Relaxed structures from a DFT study of Ta on Ir's site at the 1/2⟨110⟩ edge dislocation in Ir (Fm-3m)

They can include metastable forms and reference structures, such as a clean host or a free molecule. Learned potentials proposed many of the starting structures, and made any amorphous part.

The defect in the dipole's cell (Ir743Ta), relaxed in PBEsol with the first 504 atoms held:
744
Lattice="42.242 0 0 0.0701 26.5451 2.3458 0 0 9.383" pbc="T T T"
Ir 19.674 1.133 0.743
Ir 2.668 1.22 0.73
Ir 16.853 1.278 0.72
Ir 5.489 1.352 0.706
Ir 8.315 1.439 0.677
Ir 11.181 1.449 0.669
Ir 14.026 1.4 0.69
Ir 28.224 7.383 0.734
Ir 30.926 7.353 0.733
Ir 33.63 7.372 0.733
Ir 36.332 7.435 0.734
Ir 25.526 7.457 0.736
Ir 39.026 7.532 0.736
Ir 22.84 7.565 0.741
Ir 41.702 7.654 0.747
Ir 22.484 0.992 0.763
Ir 20.177 7.7 0.76
Ir 2.107 7.796 0.775
Ir 17.555 7.863 0.803
Ir 4.707 7.96 0.83
Ir 7.276 8.044 0.896
Ir 9.841 8.022 0.949
Ir 12.414 8.031 0.931
Ir 14.977 8.009 0.867
Ir 6.8 3.602 1.431
Ir 9.733 3.622 1.377
Ir 12.665 3.618 1.392
Ir 26.747 3.003 1.547
Ir 23.969 3.109 1.533
Ir 21.181 3.238 1.515
Ir 40.616 3.198 1.523
Ir 1.162 3.329 1.503
Ir 18.383 3.382 1.49
Ir 3.962 3.468 1.474
Ir 15.565 3.534 1.456
Ir 26.924 9.634 1.507
Ir 29.598 9.582 1.502
Ir 32.273 9.576 1.502
Ir 34.949 9.616 1.505
Ir 24.257 9.728 1.515
Ir 37.622 9.698 1.511
Ir 40.283 9.813 1.522
Ir 0.686 9.95 1.541
Ir 21.604 9.854 1.529
Ir 21.813 16.566 1.547
Ir 18.97 10.005 1.554
Ir 3.313 10.1 1.57
Ir 5.931 10.223 1.606
Ir 13.737 10.248 1.623
Ir 16.351 10.158 1.589
Ir 8.541 10.271 1.633
Ir 11.137 10.272 1.638
Ir 19.172 16.71 1.567
Ir 3.149 16.787 1.577
Ir 16.514 16.827 1.579
Ir 5.818 16.881 1.584
Ir 8.494 16.936 1.588
Ir 11.169 16.945 1.59
Ir 13.844 16.908 1.586
Ir 8.284 5.759 2.011
Ir 11.192 5.761 1.983
Ir 14.15 5.728 2.069
Ir 17.116 5.632 2.23
Ir 5.264 5.703 2.182
Ir 30.916 5.138 2.314
Ir 25.435 5.249 2.306
Ir 28.178 5.171 2.312
Ir 33.652 5.159 2.313
Ir 36.393 5.227 2.308
Ir 39.138 5.327 2.3
Ir 22.684 5.359 2.296
Ir 41.892 5.447 2.288
Ir 19.923 5.49 2.277
Ir 2.424 5.579 2.26
Ir 25.635 11.898 2.285
Ir 22.99 12.017 2.301
Ir 41.544 12.115 2.315
Ir 20.355 12.164 2.323
Ir 1.937 12.261 2.339
Ir 20.597 18.867 2.339
Ir 21.048 25.434 2.341
Ir 1.424 25.523 2.329
Ir 4.221 25.648 2.309
Ir 18.241 25.573 2.321
Ir 7.017 25.749 2.291
Ir 15.44 25.696 2.301
Ir 9.823 25.798 2.282
Ir 12.638 25.779 2.285
Ir 17.726 12.317 2.352
Ir 4.569 12.395 2.368
Ir 15.094 12.433 2.383
Ir 7.204 12.476 2.398
Ir 9.835 12.503 2.415
Ir 12.462 12.49 2.409
Ir 17.926 18.993 2.353
Ir 4.428 19.056 2.357
Ir 7.128 19.131 2.358
Ir 15.235 19.091 2.356
Ir 9.832 19.166 2.358
Ir 12.534 19.152 2.358
Ir 23.864 25.29 2.364
Ir 6.901 1.404 3.036
Ir 12.611 1.437 3.022
Ir 9.741 1.451 3.015
Ir 23.885 0.924 3.119
Ir 21.08 1.062 3.099
Ir 1.263 1.153 3.086
Ir 18.266 1.205 3.077
Ir 4.078 1.289 3.065
Ir 15.44 1.345 3.052
Ir 26.874 7.415 3.08
Ir 29.575 7.362 3.079
Ir 32.278 7.357 3.079
Ir 34.981 7.399 3.079
Ir 24.181 7.507 3.083
Ir 37.68 7.48 3.08
Ir 21.505 7.63 3.094
Ir 40.367 7.59 3.086
Ir 0.788 7.722 3.104
Ir 18.86 7.777 3.123
Ir 3.413 7.877 3.145
Ir 24.372 14.179 3.08
Ir 21.742 14.33 3.109
Ir 0.554 14.429 3.126
Ir 19.109 14.479 3.132
Ir 3.196 14.561 3.144
Ir 16.465 14.604 3.149
Ir 19.435 21.139 3.143
Ir 2.979 21.211 3.135
Ir 5.723 21.307 3.128
Ir 13.938 21.339 3.125
Ir 16.682 21.254 3.132
Ir 8.463 21.368 3.123
Ir 11.2 21.38 3.123
Ir 16.264 7.949 3.179
Ir 5.994 8.019 3.209
Ir 13.695 8.034 3.247
Ir 5.849 14.661 3.157
Ir 8.505 14.715 3.168
Ir 11.159 14.723 3.171
Ir 13.813 14.687 3.163
Ir 22.2 21.005 3.166
Ir 8.557 8.041 3.273
Ir 11.129 8.018 3.297
Ir 8.262 3.624 3.741
Ir 11.193 3.619 3.722
Ir 19.783 3.308 3.849
Ir 2.56 3.398 3.836
Ir 5.374 3.54 3.803
Ir 16.979 3.456 3.82
Ir 14.134 3.597 3.773
Ir 28.261 9.602 3.85
Ir 30.936 9.573 3.847
Ir 33.611 9.59 3.849
Ir 25.36 3.052 3.886
Ir 22.576 3.172 3.871
Ir 42.009 3.262 3.859
Ir 25.59 9.676 3.856
Ir 36.286 9.652 3.853
Ir 22.928 9.787 3.867
Ir 38.954 9.752 3.861
Ir 20.285 9.927 3.886
Ir 41.608 9.879 3.876
Ir 2.001 10.024 3.9
Ir 17.659 10.085 3.916
Ir 4.623 10.17 3.934
Ir 23.126 16.487 3.878
Ir 20.495 16.641 3.904
Ir 1.818 16.728 3.917
Ir 4.482 16.838 3.927
Ir 17.845 16.773 3.92
Ir 7.156 16.914 3.933
Ir 9.832 16.946 3.935
Ir 12.507 16.933 3.934
Ir 15.18 16.873 3.929
Ir 20.944 23.258 3.926
Ir 18.154 23.39 3.906
Ir 4.286 23.459 3.897
Ir 7.058 23.548 3.886
Ir 15.374 23.501 3.892
Ir 9.83 23.593 3.882
Ir 12.601 23.575 3.884
Ir 15.043 10.213 3.953
Ir 7.238 10.257 3.968
Ir 9.84 10.274 3.984
Ir 12.435 10.265 3.979
Ir 9.744 5.763 4.33
Ir 6.777 5.737 4.43
Ir 12.648 5.752 4.35
Ir 15.676 5.691 4.517
Ir 24.061 5.301 4.647
Ir 37.765 5.274 4.65
Ir 21.305 5.423 4.634
Ir 40.514 5.385 4.641
Ir 1.031 5.513 4.623
Ir 3.833 5.646 4.58
Ir 18.526 5.561 4.604
Ir 26.962 11.855 4.624
Ir 24.311 11.953 4.638
Ir 5.619 25.703 4.646
Ir 14.04 25.745 4.637
Ir 8.418 25.781 4.63
Ir 11.232 25.798 4.628
Ir 29.547 5.148 4.66
Ir 32.284 5.142 4.66
Ir 26.807 5.205 4.655
Ir 35.022 5.188 4.657
Ir 21.671 12.089 4.657
Ir 0.62 12.187 4.672
Ir 19.04 12.241 4.683
Ir 3.253 12.332 4.699
Ir 5.886 12.443 4.729
Ir 16.41 12.382 4.713
Ir 13.778 12.468 4.744
Ir 21.922 18.794 4.672
Ir 19.265 18.933 4.693
Ir 3.081 19.006 4.701
Ir 16.582 19.046 4.701
Ir 5.777 19.098 4.703
Ir 13.885 19.127 4.703
Ir 8.48 19.154 4.704
Ir 11.183 19.165 4.704
Ir 22.454 25.363 4.698
Ir 19.644 25.504 4.677
Ir 2.823 25.587 4.665
Ir 16.84 25.638 4.656
Ir 8.52 12.495 4.755
Ir 11.148 12.501 4.761
Ir 19.675 1.132 5.434
Ir 2.668 1.22 5.422
Ir 16.853 1.279 5.411
Ir 5.489 1.353 5.398
Ir 8.315 1.439 5.369
Ir 11.181 1.449 5.36
Ir 14.027 1.4 5.381
Ir 28.224 7.383 5.425
Ir 30.926 7.353 5.424
Ir 33.63 7.372 5.425
Ir 36.332 7.435 5.425
Ir 25.526 7.457 5.427
Ir 39.026 7.532 5.428
Ir 22.84 7.565 5.433
Ir 41.702 7.653 5.439
Ir 23.057 14.252 5.441
Ir 22.484 0.992 5.455
Ir 20.177 7.7 5.451
Ir 2.107 7.796 5.467
Ir 17.555 7.863 5.494
Ir 4.706 7.96 5.521
Ir 20.427 14.406 5.467
Ir 1.874 14.498 5.481
Ir 17.789 14.546 5.487
Ir 4.521 14.617 5.497
Ir 7.177 14.694 5.509
Ir 9.832 14.725 5.517
Ir 12.485 14.711 5.514
Ir 15.139 14.652 5.502
Ir 20.814 21.075 5.497
Ir 18.057 21.2 5.483
Ir 4.352 21.263 5.477
Ir 7.094 21.343 5.471
Ir 15.309 21.3 5.474
Ir 9.832 21.38 5.468
Ir 12.568 21.366 5.469
Ir 7.276 8.044 5.588
Ir 9.841 8.022 5.641
Ir 12.414 8.031 5.622
Ir 14.977 8.009 5.559
Ir 15.564 3.534 6.148
Ir 6.8 3.602 6.122
Ir 9.733 3.622 6.068
Ir 12.665 3.618 6.084
Ir 26.747 3.003 6.238
Ir 23.969 3.109 6.225
Ir 21.181 3.238 6.207
Ir 40.616 3.198 6.214
Ir 1.162 3.329 6.194
Ir 18.384 3.381 6.181
Ir 3.962 3.468 6.166
Ir 26.924 9.634 6.198
Ir 29.598 9.582 6.194
Ir 32.273 9.576 6.193
Ir 34.949 9.616 6.197
Ir 24.257 9.728 6.206
Ir 37.622 9.698 6.203
Ir 40.283 9.813 6.213
Ir 0.686 9.95 6.232
Ir 21.604 9.854 6.221
Ir 18.97 10.005 6.245
Ir 21.813 16.566 6.238
Ir 2.897 23.403 6.249
Ir 16.763 23.449 6.244
Ir 5.673 23.508 6.236
Ir 13.988 23.544 6.232
Ir 8.444 23.577 6.229
Ir 11.215 23.592 6.228
Ir 3.313 10.1 6.262
Ir 5.931 10.223 6.298
Ir 13.737 10.248 6.314
Ir 16.351 10.158 6.28
Ir 8.541 10.271 6.324
Ir 11.137 10.272 6.33
Ir 19.172 16.71 6.259
Ir 3.149 16.787 6.269
Ir 16.514 16.827 6.271
Ir 5.818 16.881 6.276
Ir 8.494 16.936 6.28
Ir 11.169 16.945 6.281
Ir 13.844 16.908 6.277
Ir 22.343 23.187 6.283
Ir 19.548 23.326 6.261
Ir 8.284 5.759 6.702
Ir 11.192 5.761 6.675
Ir 14.15 5.728 6.76
Ir 17.116 5.632 6.922
Ir 5.264 5.703 6.873
Ir 30.916 5.138 7.006
Ir 25.435 5.249 6.998
Ir 28.178 5.17 7.004
Ir 33.652 5.159 7.005
Ir 36.393 5.227 7
Ir 39.138 5.327 6.992
Ir 22.684 5.359 6.987
Ir 41.892 5.447 6.98
Ir 19.923 5.49 6.968
Ir 2.424 5.579 6.952
Ir 25.635 11.898 6.976
Ir 22.99 12.017 6.993
Ir 41.544 12.115 7.006
Ir 20.355 12.164 7.015
Ir 1.936 12.261 7.031
Ir 17.726 12.317 7.043
Ir 20.597 18.867 7.031
Ir 17.926 18.993 7.044
Ir 4.428 19.056 7.048
Ir 7.128 19.131 7.049
Ir 15.235 19.091 7.048
Ir 9.832 19.166 7.05
Ir 12.534 19.152 7.049
Ir 21.048 25.434 7.033
Ir 1.424 25.523 7.02
Ir 4.221 25.648 7.001
Ir 18.241 25.573 7.013
Ir 7.017 25.749 6.983
Ir 15.441 25.696 6.992
Ir 9.823 25.798 6.973
Ir 12.638 25.779 6.977
Ir 4.569 12.395 7.059
Ir 15.094 12.433 7.075
Ir 7.204 12.476 7.089
Ir 9.835 12.503 7.106
Ir 12.462 12.49 7.101
Ir 23.864 25.29 7.055
Ir 15.44 1.345 7.743
Ir 6.901 1.405 7.728
Ir 12.611 1.437 7.714
Ir 9.741 1.451 7.706
Ir 23.885 0.924 7.811
Ir 21.08 1.062 7.791
Ir 1.264 1.153 7.778
Ir 18.266 1.205 7.769
Ir 4.078 1.289 7.756
Ir 26.874 7.415 7.772
Ir 29.575 7.362 7.77
Ir 32.278 7.357 7.77
Ir 34.981 7.399 7.771
Ir 24.181 7.507 7.775
Ir 37.68 7.48 7.772
Ir 21.505 7.63 7.786
Ir 40.367 7.59 7.777
Ir 0.788 7.722 7.796
Ir 18.86 7.777 7.815
Ir 3.413 7.877 7.837
Ir 24.372 14.179 7.771
Ir 21.742 14.33 7.801
Ir 0.554 14.429 7.817
Ir 19.109 14.479 7.824
Ir 3.196 14.561 7.835
Ir 16.465 14.604 7.841
Ir 5.849 14.661 7.849
Ir 19.435 21.139 7.835
Ir 2.979 21.211 7.827
Ir 5.723 21.307 7.819
Ir 13.938 21.339 7.817
Ir 16.682 21.254 7.824
Ir 8.463 21.368 7.815
Ir 11.2 21.38 7.814
Ir 16.264 7.949 7.87
Ir 5.994 8.019 7.9
Ir 13.695 8.034 7.938
Ir 8.505 14.715 7.86
Ir 11.159 14.723 7.863
Ir 13.813 14.687 7.855
Ir 22.2 21.005 7.857
Ir 8.558 8.041 7.964
Ir 11.129 8.018 7.988
Ir 8.262 3.625 8.433
Ir 11.194 3.619 8.413
Ir 19.783 3.308 8.541
Ir 2.56 3.398 8.527
Ir 5.374 3.54 8.494
Ir 16.979 3.456 8.511
Ir 14.134 3.597 8.465
Ir 28.261 9.602 8.542
Ir 30.935 9.573 8.539
Ir 33.611 9.59 8.54
Ir 25.59 9.676 8.547
Ir 36.286 9.652 8.545
Ir 25.359 3.052 8.578
Ir 22.576 3.172 8.562
Ir 42.009 3.262 8.551
Ir 22.928 9.787 8.558
Ir 38.954 9.752 8.553
Ir 20.285 9.927 8.577
Ir 41.608 9.879 8.567
Ir 2.001 10.024 8.591
Ir 17.659 10.085 8.608
Ir 4.623 10.17 8.625
Ir 15.043 10.213 8.644
Ir 23.126 16.487 8.569
Ir 20.495 16.641 8.596
Ir 1.818 16.728 8.609
Ir 4.482 16.838 8.619
Ir 17.845 16.773 8.612
Ir 7.156 16.914 8.624
Ir 9.832 16.946 8.627
Ir 12.507 16.933 8.625
Ir 15.18 16.873 8.62
Ir 20.944 23.258 8.617
Ir 18.154 23.39 8.598
Ir 4.286 23.459 8.588
Ir 7.058 23.548 8.577
Ir 15.374 23.501 8.583
Ir 9.83 23.593 8.574
Ir 12.601 23.575 8.575
Ir 7.238 10.257 8.659
Ir 9.84 10.274 8.675
Ir 12.435 10.265 8.671
Ir 9.744 5.764 9.022
Ir 12.648 5.752 9.041
Ir 6.776 5.737 9.122
Ir 15.676 5.691 9.209
Ir 26.807 5.205 9.347
Ir 35.022 5.188 9.348
Ir 24.061 5.301 9.339
Ir 37.765 5.274 9.342
Ir 21.305 5.423 9.326
Ir 40.515 5.385 9.332
Ir 1.031 5.513 9.315
Ir 3.833 5.646 9.271
Ir 18.526 5.561 9.295
Ir 26.962 11.855 9.315
Ir 24.311 11.953 9.33
Ir 21.671 12.089 9.349
Ir 16.84 25.638 9.348
Ir 5.619 25.703 9.337
Ir 14.04 25.745 9.329
Ir 8.418 25.781 9.322
Ir 11.232 25.798 9.319
Ir 29.547 5.148 9.351
Ir 32.284 5.142 9.352
Ir 0.62 12.187 9.363
Ir 19.04 12.241 9.374
Ir 3.253 12.332 9.39
Ir 5.886 12.443 9.421
Ir 16.41 12.382 9.404
Ir 8.52 12.495 9.446
Ir 13.777 12.468 9.436
Ir 21.922 18.794 9.363
Ir 19.265 18.933 9.385
Ir 3.081 19.006 9.393
Ir 16.582 19.046 9.392
Ir 5.777 19.098 9.395
Ir 13.885 19.127 9.395
Ir 8.48 19.154 9.395
Ir 11.183 19.165 9.395
Ir 22.454 25.363 9.389
Ir 19.644 25.504 9.369
Ir 2.823 25.587 9.356
Ir 11.148 12.501 9.452
Ir 23.057 14.252 10.132
Ir 20.427 14.406 10.159
Ir 1.874 14.498 10.172
Ir 17.789 14.546 10.179
Ir 4.521 14.617 10.188
Ir 7.177 14.694 10.201
Ir 9.832 14.725 10.209
Ir 12.485 14.711 10.206
Ir 15.139 14.652 10.194
Ir 20.814 21.075 10.189
Ir 18.057 21.2 10.175
Ir 4.352 21.263 10.168
Ir 7.094 21.343 10.162
Ir 15.309 21.3 10.166
Ir 9.832 21.38 10.16
Ir 12.568 21.366 10.161
Ir 2.897 23.403 10.941
Ir 16.763 23.449 10.936
Ir 5.673 23.508 10.928
Ir 13.988 23.544 10.924
Ir 8.444 23.577 10.92
Ir 11.215 23.592 10.92
Ir 22.343 23.187 10.975
Ir 19.548 23.326 10.952
Ir 42.103 1.086 0.75
Ir 30.897 0.72 0.805
Ir 33.707 0.745 0.804
Ir 28.083 0.764 0.801
Ir 36.503 0.834 0.784
Ir 25.284 0.863 0.784
Ir 39.303 0.954 0.768
Ir 37.836 3.08 1.537
Ir 32.246 16.213 1.456
Ir 27.051 16.293 1.477
Ir 29.656 16.251 1.455
Ir 34.861 16.263 1.477
Ir 24.436 16.409 1.514
Ir 37.474 16.37 1.512
Ir 40.096 16.522 1.543
Ir 29.52 2.939 1.553
Ir 32.291 2.93 1.555
Ir 35.062 2.984 1.55
Ir 0.493 16.663 1.564
Ir 30.963 18.495 2.134
Ir 33.525 18.466 2.123
Ir 25.825 18.548 2.247
Ir 28.392 18.48 2.177
Ir 28.289 11.824 2.272
Ir 30.942 11.793 2.265
Ir 33.597 11.808 2.27
Ir 36.253 11.873 2.282
Ir 38.905 11.977 2.296
Ir 36.086 18.519 2.251
Ir 23.235 18.714 2.306
Ir 38.678 18.675 2.306
Ir 41.312 18.822 2.338
Ir 40.864 25.39 2.349
Ir 1.74 18.949 2.353
Ir 29.517 25.075 2.415
Ir 32.397 25.068 2.419
Ir 35.221 25.125 2.395
Ir 26.684 25.158 2.393
Ir 38.05 25.251 2.368
Ir 29.636 14.025 3.026
Ir 32.263 14.015 3.027
Ir 27.004 14.074 3.048
Ir 34.895 14.053 3.044
Ir 26.681 0.807 3.139
Ir 35.106 0.786 3.141
Ir 37.903 0.89 3.123
Ir 40.704 1.02 3.105
Ir 37.532 14.139 3.074
Ir 40.162 14.284 3.103
Ir 0.231 21.095 3.145
Ir 29.489 0.733 3.152
Ir 32.302 0.724 3.151
Ir 36.87 20.838 3.241
Ir 25.017 20.868 3.221
Ir 39.731 20.962 3.165
Ta 33.867 20.717 3.408
Ir 27.944 20.78 3.373
Ir 30.956 20.759 3.449
Ir 25.745 16.341 3.842
Ir 28.358 16.265 3.809
Ir 30.961 16.252 3.797
Ir 33.554 16.258 3.808
Ir 36.166 16.302 3.835
Ir 30.904 2.927 3.9
Ir 33.676 2.948 3.901
Ir 28.136 2.961 3.896
Ir 36.45 3.029 3.89
Ir 39.221 3.133 3.876
Ir 38.784 16.445 3.873
Ir 41.414 16.594 3.901
Ir 40.965 23.216 3.93
Ir 1.508 23.344 3.911
Ir 29.463 22.886 4.041
Ir 35.311 22.923 3.997
Ir 26.558 22.971 3.99
Ir 23.742 23.114 3.952
Ir 38.164 23.07 3.954
Ir 32.451 22.889 4.053
Ir 29.678 18.492 4.486
Ir 32.256 18.547 4.474
Ir 29.616 11.802 4.613
Ir 32.269 11.795 4.612
Ir 34.925 11.834 4.621
Ir 37.581 11.918 4.635
Ir 27.112 18.499 4.558
Ir 34.833 18.452 4.577
Ir 24.536 18.626 4.624
Ir 37.387 18.584 4.615
Ir 40.226 12.044 4.651
Ir 39.993 18.752 4.67
Ir 0.405 18.888 4.693
Ir 25.272 25.222 4.723
Ir 36.666 25.208 4.729
Ir 39.46 25.322 4.703
Ir 42.267 25.459 4.684
Ir 28.1 25.106 4.752
Ir 30.914 25.088 4.77
Ir 33.816 25.093 4.759
Ir 42.103 1.085 5.442
Ir 28.321 14.043 5.38
Ir 30.949 14.017 5.367
Ir 33.577 14.027 5.377
Ir 25.688 14.119 5.41
Ir 36.214 14.085 5.405
Ir 38.847 14.21 5.435
Ir 30.894 0.723 5.502
Ir 33.706 0.744 5.495
Ir 28.082 0.765 5.495
Ir 36.506 0.835 5.479
Ir 25.284 0.862 5.476
Ir 39.303 0.953 5.461
Ir 41.479 14.356 5.46
Ir 23.599 20.934 5.53
Ir 38.315 20.894 5.523
Ir 41.098 21.031 5.502
Ir 1.606 21.156 5.486
Ir 26.479 20.816 5.645
Ir 35.346 20.789 5.689
Ir 29.487 20.76 5.775
Ir 32.406 20.77 5.808
Ir 32.254 16.247 6.146
Ir 29.66 16.251 6.145
Ir 29.519 2.939 6.246
Ir 32.292 2.932 6.246
Ir 35.062 2.985 6.24
Ir 37.836 3.079 6.23
Ir 34.856 16.245 6.18
Ir 27.053 16.293 6.169
Ir 24.437 16.409 6.206
Ir 37.474 16.37 6.201
Ir 40.097 16.521 6.235
Ir 0.492 16.664 6.256
Ir 25.145 23.038 6.315
Ir 36.755 22.996 6.31
Ir 39.564 23.146 6.287
Ir 0.118 23.281 6.266
Ir 28.013 22.912 6.364
Ir 30.935 22.9 6.392
Ir 33.881 22.908 6.39
Ir 30.962 18.512 6.814
Ir 25.826 18.548 6.938
Ir 28.393 18.482 6.868
Ir 33.533 18.468 6.86
Ir 36.094 18.516 6.926
Ir 28.289 11.822 6.963
Ir 30.942 11.793 6.956
Ir 33.597 11.808 6.962
Ir 36.254 11.87 6.973
Ir 38.904 11.979 6.988
Ir 23.236 18.715 6.997
Ir 38.678 18.676 6.998
Ir 41.313 18.822 7.029
Ir 1.739 18.95 7.044
Ir 40.864 25.39 7.038
Ir 29.518 25.08 7.113
Ir 32.379 25.069 7.103
Ir 35.235 25.129 7.081
Ir 26.687 25.156 7.08
Ir 38.05 25.25 7.063
Ir 29.635 14.025 7.715
Ir 32.262 14.017 7.715
Ir 34.895 14.047 7.737
Ir 27.004 14.072 7.74
Ir 29.487 0.734 7.845
Ir 32.304 0.726 7.846
Ir 26.683 0.809 7.831
Ir 35.107 0.784 7.833
Ir 37.902 0.89 7.815
Ir 40.702 1.019 7.797
Ir 37.53 14.143 7.766
Ir 40.162 14.284 7.794
Ir 0.231 21.095 7.837
Ir 36.96 20.818 7.902
Ir 25.011 20.866 7.911
Ir 39.715 20.965 7.862
Ir 28.019 20.782 8.091
Ir 30.876 20.758 8.145
Ir 33.842 20.765 8.113
Ir 30.955 16.248 8.49
Ir 33.552 16.248 8.504
Ir 25.745 16.341 8.533
Ir 28.357 16.263 8.499
Ir 36.166 16.31 8.531
Ir 30.906 2.927 8.591
Ir 28.133 2.965 8.589
Ir 33.677 2.952 8.591
Ir 36.448 3.028 8.581
Ir 39.225 3.137 8.568
Ir 38.783 16.446 8.566
Ir 41.413 16.595 8.593
Ir 23.741 23.114 8.644
Ir 40.965 23.214 8.621
Ir 1.508 23.343 8.603
Ir 32.389 22.89 8.749
Ir 35.346 22.918 8.683
Ir 26.569 22.963 8.677
Ir 38.164 23.078 8.654
Ir 29.477 22.914 8.751
Ir 27.11 18.496 9.248
Ir 29.673 18.492 9.187
Ir 32.244 18.497 9.169
Ir 34.814 18.478 9.232
Ir 29.616 11.804 9.305
Ir 32.269 11.795 9.302
Ir 34.926 11.833 9.312
Ir 37.581 11.919 9.325
Ir 40.226 12.045 9.342
Ir 24.536 18.627 9.316
Ir 37.38 18.585 9.317
Ir 39.99 18.75 9.363
Ir 0.402 18.889 9.385
Ir 28.095 25.112 9.444
Ir 33.811 25.103 9.422
Ir 25.277 25.219 9.412
Ir 36.634 25.183 9.418
Ir 39.464 25.324 9.396
Ir 42.265 25.458 9.375
Ir 30.956 25.072 9.464
Ir 28.32 14.042 10.071
Ir 30.948 14.015 10.059
Ir 33.579 14.023 10.069
Ir 25.687 14.119 10.101
Ir 36.215 14.086 10.096
Ir 38.847 14.211 10.126
Ir 41.479 14.358 10.152
Ir 23.6 20.935 10.224
Ir 38.288 20.898 10.235
Ir 41.095 21.03 10.189
Ir 1.607 21.155 10.176
Ir 26.466 20.815 10.319
Ir 35.405 20.786 10.343
Ir 32.377 20.749 10.48
Ir 29.491 20.763 10.492
Ir 25.147 23.04 11.004
Ir 36.744 23 11.018
Ir 39.565 23.143 10.981
Ir 0.117 23.28 10.957
Ir 27.997 22.913 11.057
Ir 30.957 22.898 11.112
Ir 33.887 22.878 11.062
